Relaxed crystal structures

TiSb (P213), relaxed in PBEsol:
{"group": "P2_13", "cell": {"a": 5.342}, "sites": [["Ti", "4a", 0.1415, 0.1415, 0.1415], ["Sb", "4a", 0.8428, 0.8428, 0.8428]]}

Ti2Sb (P63/mmc), relaxed in PBEsol:
{"group": "P6_3/mmc", "cell": {"a": 4.703, "c": 5.516}, "sites": [["Ti", "2a", 0, 0, 0], ["Ti", "2d", "1/3", "2/3", 0.75], ["Sb", "2c", "1/3", "2/3", 0.25]]}
